Relaxed surfaces of Ta2BS (P63/mmc)

Miller indices refer to the conventional cell with roughly a = 3.3 Å, c = 11.4 Å. A slab's termination, or an adsorbate's site, needn't be the most stable one. Unless it was free, the lattice is the bulk crystal's, which may come from another functional.

A (10-12) slab (8 B, 8 S and 16 Ta atoms), relaxed in PBEsol:
32
Lattice="3.328 0 0 0 12.8092 0 0 0 25.3675" pbc="T T F"
Ta 0 2.942 7.718
S 0 0.632 8.196
B 0 10.109 8.736
B 1.664 3.856 8.769
Ta 1.664 11.576 8.775
S 0 6.808 9.177
Ta 1.664 8.677 9.306
Ta 1.664 1.838 10.003
Ta 0 4.401 10.201
S 1.664 12.332 11.023
Ta 0 10.401 11.119
B 0 2.467 11.38
B 1.664 8.916 11.453
Ta 0 7.445 11.696
S 1.664 5.501 11.78
Ta 0 0.611 12.644
Ta 1.664 3.12 12.723
S 0 11.039 13.588
Ta 1.664 9.095 13.672
B 0 7.624 13.915
B 1.664 1.263 13.988
Ta 1.664 6.139 14.249
S 0 4.208 14.345
Ta 1.664 12.139 15.167
Ta 0 1.892 15.364
Ta 0 7.863 16.062
S 1.664 9.732 16.19
Ta 0 4.964 16.592
B 1.664 6.431 16.631
B 0 12.684 16.598
S 1.664 3.099 17.171
Ta 1.664 0.789 17.65

A (0001) slab (4 B, 4 S and 8 Ta atoms), relaxed in PBEsol:
16
Lattice="3.328 0 0 0 5.7642 0 0 0 26.339" pbc="T T F"
S 1.664 4.85 7.53
Ta 0 3.876 9.115
Ta 1.664 0.917 9.175
B 1.664 2.873 10.29
B 0 5.756 10.293
Ta 0 1.93 11.481
Ta 1.664 4.787 11.501
S 1.664 0.951 13.185
S 0 3.833 13.154
Ta 0 1.905 14.838
Ta 1.664 4.812 14.858
B 1.664 2.874 16.046
B 0 5.755 16.049
Ta 1.664 0.994 17.224
Ta 0 3.799 17.164
S 0 1.968 18.809

A (10-10) slab (8 B, 8 S and 16 Ta atoms), relaxed in PBEsol:
32
Lattice="3.328 0 0 0 11.439 0 0 0 27.3891" pbc="T T F"
S 1.664 2.86 7.496
Ta 0 1.279 8.691
Ta 0 4.441 8.691
B 1.664 5.802 9.292
B 1.664 11.356 9.292
S 0 2.86 10.447
Ta 0 6.832 10.404
Ta 0 10.326 10.404
S 1.664 8.579 11.179
Ta 1.664 1.18 11.335
Ta 1.664 4.54 11.335
B 0 -0.001 12.281
B 0 5.72 12.281
S 1.664 2.86 13.241
Ta 1.664 6.883 13.205
Ta 1.664 10.275 13.205
S 0 8.579 14.148
Ta 0 1.164 14.184
Ta 0 4.556 14.184
B 1.664 0.001 15.108
B 1.664 5.719 15.108
Ta 0 6.899 16.054
Ta 0 10.259 16.054
S 0 2.86 16.21
S 1.664 8.579 16.942
Ta 1.664 1.113 16.985
Ta 1.664 4.607 16.985
B 0 0.083 18.097
B 0 5.637 18.097
Ta 1.664 6.998 18.698
Ta 1.664 10.16 18.698
S 0 8.579 19.893

A (10-13) slab (10 B, 10 S and 20 Ta atoms), relaxed in PBEsol with the first 15 atoms held:
40
Lattice="3.328 0 0 1.664 14.3391 0 0 0 27.0101" pbc="T T F"
Ta 1.664 13.354 12.048
S 1.664 3.948 12.164
Ta 3.328 8.88 12.279
Ta 3.328 5.895 12.432
B 1.664 7.388 12.355
S 1.664 10.828 12.547
Ta 1.664 1.421 12.662
B 3.328 13.688 13.505
Ta 3.328 11.616 14.348
S 3.328 2.21 14.463
Ta 1.664 7.142 14.578
Ta 1.664 4.157 14.731
B 3.328 5.65 14.655
S 3.328 9.09 14.846
Ta 1.664 14.022 14.962
Ta 3.328 1.798 7.894
B 1.664 2.817 8.891
Ta 1.664 0.633 9.78
S 3.328 5.707 9.829
B 3.328 9.07 9.9
S 3.328 12.496 10.056
Ta 1.664 7.545 10.207
Ta 1.664 10.521 10.212
Ta 3.328 3.156 10.395
B 3.328 1.055 11.226
B 1.664 11.963 15.807
Ta 1.664 9.86 16.608
S 1.664 0.474 16.728
B 1.664 3.958 16.927
Ta 3.328 5.488 16.931
Ta 3.328 2.41 16.972
S 1.664 7.351 17.128
Ta 3.328 12.34 17.279
B 3.328 10.128 18.113
Ta 1.664 0.791 19.065
Ta 1.664 3.765 19.066
Ta 1.664 10.829 19.316
S 1.664 13.186 19.276
B 3.328 2.219 19.355
S 3.328 5.542 19.477

A (10-11) slab (8 B, 8 S and 16 Ta atoms), relaxed in PBEsol with the first 13 atoms held:
32
Lattice="3.328 0 0 1.664 11.7965 0 0 0 27.0574" pbc="T T F"
B 3.328 4.138 11.456
S 1.664 1.13 11.689
Ta 1.664 11.029 12.201
Ta 1.664 5.013 12.667
B 3.328 9.684 12.853
Ta 3.328 2.558 13.04
Ta 1.664 8.339 13.505
S 3.328 6.442 14.018
B 1.664 3.434 14.251
S 3.328 0.426 14.484
Ta 3.328 10.325 14.996
Ta 3.328 4.309 15.462
B 1.664 8.98 15.648
Ta 3.328 3.824 7.797
B 1.664 4.954 8.613
S 3.328 1.636 8.704
Ta 3.328 11.72 9.658
B 1.664 10.275 9.918
Ta 3.328 5.68 9.955
Ta 1.664 3.18 10.236
Ta 3.328 9.028 10.78
S 1.664 7.156 11.137
Ta 1.664 1.821 15.848
Ta 3.328 7.607 16.268
S 1.664 5.765 16.708
B 3.328 2.641 17.138
S 3.328 11.499 17.332
Ta 1.664 9.667 17.681
Ta 1.664 3.825 18.052
B 3.328 8.362 18.52
Ta 1.664 6.893 18.795
S 3.328 5.069 19.583

A (20-23) slab (16 B, 16 S and 32 Ta atoms), relaxed in PBEsol with the first 30 atoms held:
64
Lattice="3.328 0 0 1.664 24.4573 0 0 0 27.0996" pbc="T T F"
S 1.664 0.298 11.337
B 3.328 3.312 11.449
Ta 1.664 16.782 11.405
Ta 3.328 14.3 11.494
S 1.664 6.327 11.562
Ta 1.664 22.811 11.629
B 3.328 21.401 12.123
Ta 1.664 19.99 12.617
S 3.328 12.017 12.685
Ta 3.328 1.562 12.842
Ta 1.664 4.044 12.753
B 1.664 15.032 12.797
S 3.328 18.046 12.91
Ta 1.664 10.073 12.977
B 3.328 8.663 13.471
Ta 1.664 7.252 13.965
S 1.664 23.736 14.033
B 1.664 2.293 14.145
Ta 3.328 15.763 14.101
Ta 1.664 13.282 14.19
S 3.328 5.308 14.258
Ta 3.328 21.792 14.325
B 1.664 20.382 14.819
Ta 3.328 18.971 15.313
Ta 3.328 3.025 15.449
S 1.664 10.998 15.381
Ta 1.664 0.543 15.538
B 3.328 14.013 15.493
S 1.664 17.027 15.606
Ta 3.328 9.054 15.673
Ta 3.328 3.419 7.804
S 3.328 1.132 8.436
B 1.664 4.462 8.744
Ta 1.664 15.115 9.079
Ta 3.328 23.768 9.187
B 1.664 22.296 9.298
S 1.664 12.867 9.805
B 3.328 16.134 10.025
Ta 3.328 20.925 10.025
Ta 1.664 2.501 10.126
Ta 3.328 5.033 10.162
S 1.664 19.069 10.16
Ta 3.328 11.05 10.529
B 1.664 9.58 10.626
Ta 3.328 8.241 11.34
B 1.664 7.651 16.138
Ta 3.328 6.216 16.623
S 1.664 4.335 16.849
Ta 1.664 14.806 16.797
S 3.328 22.717 16.783
B 3.328 1.189 16.924
Ta 3.328 12.23 16.863
Ta 1.664 20.859 16.917
B 3.328 19.49 17.642
Ta 1.664 18.02 17.757
Ta 1.664 2.258 17.969
S 3.328 9.96 18.119
Ta 1.664 8.099 18.246
B 1.664 12.924 18.23
S 3.328 16.21 18.493
B 3.328 6.712 18.943
Ta 1.664 5.223 19.051
Ta 3.328 13.949 19.176
S 3.328 3.322 19.631

A (20-21) slab (16 B, 16 S and 32 Ta atoms), relaxed in PBEsol with the first 28 atoms held:
64
Lattice="3.328 0 0 1.664 23.0588 0 0 0 28.2682" pbc="T T F"
Ta 1.664 15.288 11.739
S 1.664 1.997 12.001
B 3.328 10.629 12.121
S 1.664 19.261 12.24
Ta 1.664 5.97 12.502
Ta 3.328 0.175 12.74
B 3.328 16.303 12.835
Ta 1.664 9.373 12.931
Ta 3.328 3.578 13.169
S 1.664 13.346 13.431
B 3.328 21.978 13.55
S 3.328 7.551 13.669
Ta 1.664 17.319 13.932
Ta 3.328 11.524 14.17
B 1.664 4.594 14.265
Ta 1.664 20.722 14.36
Ta 3.328 14.928 14.599
S 3.328 1.637 14.861
B 1.664 10.269 14.98
S 3.328 18.901 15.099
Ta 3.328 5.61 15.361
Ta 3.328 22.874 15.6
B 1.664 15.943 15.695
Ta 3.328 9.013 15.79
Ta 1.664 3.218 16.028
S 3.328 12.986 16.291
B 1.664 21.618 16.41
S 1.664 7.191 16.529
Ta 3.328 4.203 7.816
S 1.664 14.079 7.755
B 1.664 5.422 8.494
Ta 3.328 12.349 8.731
S 3.328 2.133 8.975
Ta 3.328 15.513 9.129
B 1.664 10.919 9.153
Ta 3.328 6.298 9.746
B 1.664 16.801 9.894
Ta 1.664 0.542 10.136
Ta 3.328 9.757 10.129
Ta 1.664 3.846 10.305
B 1.664 22.195 10.572
S 1.664 7.924 10.716
S 3.328 13.709 10.665
Ta 3.328 17.672 11.141
Ta 1.664 11.92 11.334
B 3.328 4.921 11.413
Ta 3.328 21.06 11.585
Ta 3.328 16.995 16.77
Ta 1.664 11.179 16.961
B 3.328 4.156 17.235
Ta 3.328 20.331 17.193
Ta 1.664 14.583 17.385
S 1.664 1.267 17.77
S 1.664 18.556 17.854
Ta 1.664 5.416 18.038
B 3.328 10.022 17.958
Ta 1.664 22.547 18.347
Ta 1.664 8.601 18.414
B 3.328 15.474 18.621
B 3.328 21.353 19.339
S 3.328 6.855 19.407
Ta 1.664 16.76 19.391
Ta 1.664 19.92 19.785
S 3.328 18.196 20.765

A (0001) slab (2 B, 2 S and 4 Ta atoms), relaxed in PBEsol with the first 3 atoms held:
8
Lattice="3.328 0 0 -1.664 2.8821 0 0 0 24.624" pbc="T T F"
B 0 0 10.31
Ta 0 1.921 11.454
S 1.664 0.961 13.169
S 0 1.921 7.494
Ta 1.664 0.961 9.064
Ta 0 1.921 14.812
B 0 0 16.046
Ta 1.664 0.961 17.139

A (10-13) slab (20 B, 20 S and 40 Ta atoms), relaxed in PBEsol:
80
Lattice="6.6559 0 0 1.664 14.3391 0 0 0 26.3959" pbc="T T F"
B 6.656 4.441 7.599
Ta 6.654 2.45 8.43
S 1.676 7.438 8.359
S 4.98 7.438 8.359
Ta 3.329 2.48 8.468
B 1.661 10.818 8.468
B 4.996 10.822 8.472
S 1.663 14.274 8.564
S 4.994 14.306 8.578
Ta 3.33 9.297 8.787
Ta 6.655 9.289 8.776
Ta 3.324 12.272 8.778
Ta 6.661 12.274 8.773
Ta 1.62 4.896 8.964
Ta 5.036 4.896 8.964
B 1.66 2.808 9.778
B 4.996 2.809 9.781
Ta 1.662 0.723 10.545
Ta 4.994 0.725 10.549
S 3.328 5.702 10.662
S 6.656 5.675 10.668
Ta 1.662 10.663 10.849
Ta 1.665 7.637 10.946
Ta 4.991 7.634 10.948
B 3.328 9.13 10.945
B 6.656 9.13 10.939
Ta 4.993 10.661 10.85
S 3.327 12.564 11.124
S 6.657 12.564 11.118
Ta 3.328 3.18 11.232
Ta 6.657 3.185 11.222
B 3.329 1.08 12.025
B 6.655 1.072 12.022
Ta 1.667 13.348 12.907
Ta 4.989 13.357 12.898
S 4.988 3.946 13.01
S 1.668 3.95 13.009
Ta 6.656 8.876 13.147
Ta 3.328 5.9 13.249
Ta 6.657 5.894 13.243
B 1.664 7.388 13.198
B 4.992 7.388 13.198
Ta 3.327 8.881 13.153
S 1.66 10.825 13.387
S 4.996 10.829 13.386
Ta 1.661 1.427 13.489
Ta 4.995 1.418 13.498
B 3.328 13.703 14.374
B 6.655 13.696 14.371
Ta 3.327 11.59 15.174
Ta 6.656 11.595 15.164
S 3.327 2.211 15.278
S 6.657 2.211 15.272
Ta 4.993 7.141 15.448
Ta 1.666 4.112 15.547
Ta 4.991 4.114 15.546
B 3.328 5.646 15.457
B 6.656 5.646 15.45
Ta 1.663 7.139 15.45
S 3.328 9.1 15.728
S 6.656 9.074 15.734
Ta 4.99 14.051 15.847
Ta 1.666 14.052 15.851
B 1.668 11.967 16.618
B 4.988 11.966 16.615
Ta 1.708 9.879 17.431
Ta 4.948 9.879 17.432
Ta 3.322 2.501 17.623
Ta 6.66 2.503 17.618
Ta 3.329 5.486 17.62
Ta 6.654 5.479 17.609
S 1.665 0.502 17.832
S 4.989 0.469 17.818
B 1.667 3.957 17.928
B 4.988 3.953 17.923
Ta 6.655 12.295 17.928
S 1.652 7.338 18.037
S 5.004 7.338 18.037
Ta 3.33 12.326 17.965
B 3.328 10.334 18.797

A (10-14) slab (12 B, 12 S and 24 Ta atoms), relaxed in PBEsol with the first 24 atoms held:
48
Lattice="3.328 0 0 0 16.2405 0 0 0 29.2459" pbc="T T F"
S 0 11.435 11.646
S 1.664 2.633 12.323
Ta 1.664 0.061 12.459
Ta 0 4.523 12.863
B 1.664 6.011 12.999
B 1.664 14.131 12.999
Ta 0 7.499 13.135
Ta 1.664 11.961 13.54
S 1.664 9.389 13.676
S 0 0.587 14.353
Ta 0 14.256 14.489
Ta 1.664 2.477 14.893
B 0 3.965 15.029
B 0 12.086 15.029
Ta 1.664 5.454 15.165
Ta 0 9.915 15.57
S 0 7.343 15.706
S 1.664 14.782 16.383
Ta 1.664 12.21 16.519
Ta 0 0.431 16.923
B 1.664 1.919 17.059
B 1.664 10.04 17.059
Ta 0 3.408 17.195
Ta 1.664 7.87 17.6
Ta 0 0.964 7.803
B 1.664 1.846 8.944
Ta 1.664 15.85 9.555
S 0 4.701 10.259
Ta 0 2.061 10.461
B 0 8.036 10.797
Ta 1.664 6.477 10.892
B 0 16.105 11.011
Ta 1.664 9.415 11.331
Ta 0 13.951 11.541
S 1.664 5.265 17.685
S 0 12.74 18.378
Ta 0 10.225 18.573
Ta 1.664 14.622 18.883
B 0 7.92 19.118
B 0 16.159 19.062
Ta 1.664 1.454 19.29
S 0 3.239 19.702
Ta 1.664 8.447 20.403
S 1.664 10.784 20.67
Ta 0 12.734 20.736
Ta 0 15.683 21.147
B 1.664 14.105 21.215
S 1.664 1.132 21.812

A (30-32) slab (22 B, 22 S and 44 Ta atoms), relaxed in PBEsol with the first 42 atoms held:
88
Lattice="3.328 0 0 0 34.7977 0 0 0 27.8799" pbc="T T F"
Ta 1.664 3.716 11.524
Ta 0 9.515 11.524
B 1.664 16.444 11.713
B 0 33.843 11.713
Ta 0 23.373 11.903
Ta 1.664 29.172 11.903
S 1.664 7.665 12.187
S 0 13.465 12.187
Ta 0 26.755 12.471
Ta 1.664 32.555 12.471
B 0 4.686 12.661
B 1.664 22.084 12.661
Ta 1.664 11.614 12.85
Ta 0 17.414 12.85
S 1.664 1.706 13.135
S 0 30.704 13.135
Ta 1.664 14.997 13.419
Ta 0 20.796 13.419
B 0 10.326 13.608
B 1.664 27.725 13.608
Ta 1.664 5.655 13.798
Ta 0 34.653 13.798
S 1.664 18.946 14.082
S 0 24.746 14.082
Ta 0 3.238 14.366
Ta 1.664 9.038 14.366
B 0 15.967 14.556
B 1.664 33.365 14.556
Ta 1.664 22.895 14.745
Ta 0 28.695 14.745
S 0 7.188 15.029
S 1.664 12.987 15.029
Ta 1.664 26.278 15.313
Ta 0 32.077 15.313
B 1.664 4.208 15.503
B 0 21.607 15.503
Ta 0 11.137 15.693
Ta 1.664 16.936 15.693
S 0 1.229 15.977
S 1.664 30.227 15.977
Ta 0 14.519 16.261
Ta 1.664 20.319 16.261
S 1.664 2.653 7.502
Ta 0 0.888 8.413
S 0 25.657 8.423
B 1.664 34.234 8.797
Ta 0 4.034 8.931
S 1.664 13.944 9.322
Ta 1.664 23.894 9.35
B 1.664 5.295 9.748
B 0 22.447 9.733
Ta 0 32.998 9.739
Ta 1.664 27.018 9.851
Ta 0 12.154 10.239
S 1.664 31.195 10.241
S 0 2.174 10.396
B 1.664 10.708 10.605
Ta 1.664 21.218 10.686
B 0 28.271 10.667
Ta 0 15.296 10.769
Ta 1.664 0.366 10.984
Ta 0 6.127 11.025
S 0 19.422 11.19
S 1.664 25.19 11.343
B 0 27.282 16.443
B 1.664 9.959 16.611
Ta 1.664 34.201 16.558
Ta 0 5.245 16.662
S 0 18.488 16.829
Ta 0 8.528 16.968
S 1.664 24.261 17.015
Ta 1.664 2.76 17.099
B 1.664 15.358 17.508
Ta 0 22.413 17.53
B 0 33.028 17.52
Ta 1.664 28.311 17.595
Ta 1.664 31.605 17.901
S 1.664 6.906 18.053
Ta 0 25.845 18.056
Ta 0 16.631 18.299
B 0 3.571 18.385
B 1.664 21.214 18.472
Ta 0 19.768 18.831
S 0 29.974 18.997
Ta 1.664 4.775 19.102
B 1.664 26.667 19.344
S 1.664 18.002 19.735
Ta 0 27.858 20.07
